Relaxed structures from a DFT study of these cases:
- Nb (Im-3m)
- pseudomorphic Nb on monolayer WS2

They can include metastable forms and reference structures, such as a clean host or a free molecule. Learned potentials proposed many of the starting structures, and made any amorphous part.

Whole layers (NbS2W), relaxed in r2SCAN+rVV10:
4
Lattice="3.1701 0 0 1.5851 2.7454 0 0 0 25.1" pbc="T T F"
S 1.585 1.83 1.984
W 3.17 0.915 3.517
S 1.585 0 5.226
Nb 3.17 0.915 6.725

Whole layers (NbS2W), relaxed in r2SCAN+rVV10:
4
Lattice="3.1701 0 0 1.5851 2.7454 0 0 0 25.1" pbc="T T F"
S 1.585 0.915 1.981
W 3.17 0 3.536
S 1.583 0.916 5.143
Nb 1.587 0.914 7.592

Whole layers (NbS2W), relaxed in r2SCAN+rVV10:
4
Lattice="3.1701 0 0 1.5851 2.7454 0 0 0 25.1" pbc="T T F"
S 1.387 0.801 2.049
W 4.557 2.631 3.595
S 1.387 0.801 5.263
Nb 4.557 2.631 6.784

Whole layers (NbS2W), relaxed in PBEsol:
4
Lattice="3.1463 0 0 1.5732 2.7248 0 0 0 24.9115" pbc="T T F"
S 1.573 0.908 1.959
W 0 0 3.516
S 1.573 0.908 5.175
Nb 0 0 6.687

Whole layers (NbS2W), relaxed in rev-vdW-DF2:
4
Lattice="3.1733 0 0 1.5866 2.7482 0 0 0 25.1254" pbc="T T F"
S 1.587 0.916 1.975
W 0 0 3.537
S 1.587 0.916 5.217
Nb 0 0 6.752

Whole layers (Nb2S2W, net moment 0.5 μB), relaxed in r2SCAN+rVV10:
5
Lattice="3.1701 0 0 1.5851 2.7454 0 0 0 25.1" pbc="T T F"
S 1.585 0.915 1.929
W 0 0 3.48
S 1.585 0.915 5.106
Nb 0 0 6.937
Nb 1.585 0.915 8.903

Whole layers (Nb2S2W, net moment 0.5 μB), relaxed in r2SCAN+rVV10:
5
Lattice="3.1701 0 0 1.5851 2.7454 0 0 0 25.1" pbc="T T F"
S 1.585 0.744 1.92
W 1.585 2.576 3.469
S 1.585 0.737 5.112
Nb 1.585 2.536 6.867
Nb 3.17 2.558 8.987

Whole layers (Nb2S2W, net moment 0.1 μB), relaxed in r2SCAN+rVV10:
5
Lattice="3.1701 0 0 1.5851 2.7454 0 0 0 25.1" pbc="T T F"
S 1.585 0.915 1.976
W 3.17 0 3.536
S 1.585 0.916 5.119
Nb 1.586 0.914 7.762
Nb 3.172 1.828 9.632

Whole layers (Nb2S2W, net moment 0.5 μB), relaxed in r2SCAN+rVV10:
5
Lattice="3.1701 0 0 1.5851 2.7454 0 0 0 25.1" pbc="T T F"
S 2.209 1.275 2.294
W 0.623 0.359 3.842
S 2.215 1.278 5.486
Nb 0.657 0.379 7.241
Nb 3.016 1.74 9.361

Whole layers (Nb2S2W), relaxed in PBEsol:
5
Lattice="3.1463 0 0 1.5732 2.7248 0 0 0 24.9115" pbc="T T F"
S 1.573 0.737 1.893
W 1.573 2.554 3.448
S 1.573 0.727 5.091
Nb 1.573 2.518 6.823
Nb 3.146 2.547 8.934

Whole layers (Nb2S2W), relaxed in rev-vdW-DF2:
5
Lattice="3.1733 0 0 1.5866 2.7482 0 0 0 25.1254" pbc="T T F"
S 1.587 0.745 1.907
W 1.587 2.578 3.47
S 1.587 0.735 5.13
Nb 1.587 2.537 6.894
Nb 3.173 2.565 9.003

Whole layers (Nb3S2W, net moment 0.3 μB), relaxed in r2SCAN+rVV10:
6
Lattice="3.1701 0 0 1.5851 2.7454 0 0 0 25.1" pbc="T T F"
S 1.585 1.34 1.92
W 3.17 0.427 3.467
S 1.585 1.348 5.118
Nb 3.17 0.427 6.788
Nb 1.585 0.496 9.041
Nb 3.17 0.537 11.106

Whole layers (Nb3S2W, net moment 0.8 μB), relaxed in r2SCAN+rVV10:
6
Lattice="3.1701 0 0 1.5851 2.7454 0 0 0 25.1" pbc="T T F"
S 1.585 0.915 1.947
W 0 0 3.496
S 1.585 0.915 5.14
Nb 0 0 6.817
Nb 1.585 0.915 9.041
Nb 0 0 10.998

Whole layers (Nb3S2W, net moment 0.3 μB), relaxed in r2SCAN+rVV10:
6
Lattice="3.1701 0 0 1.5851 2.7454 0 0 0 25.1" pbc="T T F"
S 1.35 0.777 1.954
W 4.518 2.606 3.501
S 1.343 0.773 5.151
Nb 4.519 2.607 6.82
Nb 2.08 1.202 9.074
Nb 4.418 2.558 11.139

Whole layers (Nb3S2W, net moment 1.1 μB), relaxed in r2SCAN+rVV10:
6
Lattice="3.1701 0 0 1.5851 2.7454 0 0 0 25.1" pbc="T T F"
S 1.585 1.377 1.922
W 3.169 0.463 3.482
S 1.584 1.378 5.074
Nb 1.588 1.357 7.652
Nb 3.172 1.374 9.813
Nb 1.586 1.37 11.893

Whole layers (Nb3S2W, net moment 1.1 μB), relaxed in r2SCAN+rVV10:
6
Lattice="3.1701 0 0 1.5851 2.7454 0 0 0 25.1" pbc="T T F"
S 1.196 1.749 1.923
W 2.782 0.834 3.483
S 1.197 1.749 5.074
Nb 1.178 1.761 7.653
Nb 0.396 0.382 9.812
Nb 1.182 1.758 11.892

Whole layers (Nb3S2W, net moment 1.1 μB), relaxed in r2SCAN+rVV10:
6
Lattice="3.1701 0 0 1.5851 2.7454 0 0 0 25.1" pbc="T T F"
S 1.317 0.76 1.955
W 4.486 2.59 3.515
S 1.316 0.759 5.107
Nb 1.335 0.77 7.686
Nb 3.698 2.134 9.847
Nb 1.324 0.763 11.926

Whole layers (Nb3S2W), relaxed in PBEsol:
6
Lattice="3.1463 0 0 1.5732 2.7248 0 0 0 24.9115" pbc="T T F"
S 1.573 0.839 1.905
W 1.573 2.659 3.459
S 1.573 0.848 5.107
Nb 1.573 2.661 6.758
Nb 1.573 0.016 9.009
Nb 3.146 0.056 11.051

Whole layers (Nb3S2W), relaxed in rev-vdW-DF2:
6
Lattice="3.1733 0 0 1.5866 2.7482 0 0 0 25.1254" pbc="T T F"
S 1.586 0.847 1.921
W 1.586 2.682 3.483
S 1.586 0.857 5.147
Nb 1.586 2.684 6.825
Nb 1.587 0.014 9.081
Nb 3.175 0.057 11.138
